Relaxed point defects in Ti2AlB6 (P6/mmm)

Each is one defect in a periodic cell, named by the atoms that it adds and removes. Nearby atoms may have rearranged, and its site needn't be the most stable one. Unless it was free, the lattice is the bulk crystal's, which may come from another functional.

One interstitial H atom (Al7B42HTi14), relaxed in r2SCAN with the lattice free:
64
Lattice="6.017 5.2109 0 1.5042 -7.8163 0 0 0 -9.8112" pbc="T T T"
Al 3.01 -5.205 -9.809
Al 3.017 -0.007 -9.809
Al 6.01 5.205 -9.809
B 1.506 -6.082 -8.193
B 1.506 -4.345 -8.197
B 4.514 -4.345 -8.195
B 3.01 -3.476 -8.196
B 6.018 -3.476 -8.196
B 3.01 -1.74 -8.195
B 6.018 -1.739 -8.195
B 1.505 -0.87 -8.193
B 4.514 -0.871 -8.196
B 1.505 0.866 -8.192
B 4.514 0.866 -8.197
B 3.009 1.734 -8.193
B 6.018 1.735 -8.198
B 6.018 3.472 -8.197
Ti 3.01 -5.208 -6.497
Ti 1.504 -2.607 -6.505
Ti 4.514 -2.608 -6.505
Ti 3.014 -0.005 -6.497
Ti 6.02 -0.002 -6.505
Ti 4.514 2.601 -6.505
Ti 6.014 5.206 -6.497
B 1.505 0.866 -4.951
B 1.489 -6.071 -4.94
B 1.503 -4.339 -4.919
B 4.516 -4.341 -4.919
B 3.01 -3.473 -4.921
B 6.015 -3.477 -4.921
B 3.012 -1.744 -4.919
B 6.013 -1.739 -4.919
B 1.505 -0.89 -4.94
B 4.516 -0.873 -4.921
B 4.52 0.865 -4.919
B 3.027 1.744 -4.94
B 6.018 1.735 -4.917
B 6.014 3.467 -4.919
H 1.505 0.866 -3.528
Ti 3.01 -5.172 -3.326
Ti 1.503 -2.604 -3.329
Ti 4.514 -2.608 -3.327
Ti 7.487 -2.628 -3.326
Ti 3.045 -0.023 -3.326
Ti 6.022 -0.002 -3.329
Ti 4.512 2.6 -3.329
B 1.505 -6.081 -1.619
B 1.505 -4.343 -1.628
B 4.513 -4.344 -1.627
B 3.01 -3.475 -1.628
B 6.017 -3.477 -1.628
B 3.011 -1.739 -1.627
B 6.018 -1.74 -1.627
B 1.505 -0.871 -1.619
B 4.515 -0.871 -1.628
B 1.505 0.866 -1.583
B 4.516 0.866 -1.628
B 3.01 1.735 -1.619
B 6.018 1.735 -1.633
B 6.017 3.47 -1.628
Al 1.503 -2.607 -0.007
Al 4.514 -2.608 -0.008
Al 6.02 -0.001 -0.007
Al 4.514 2.601 -0.007
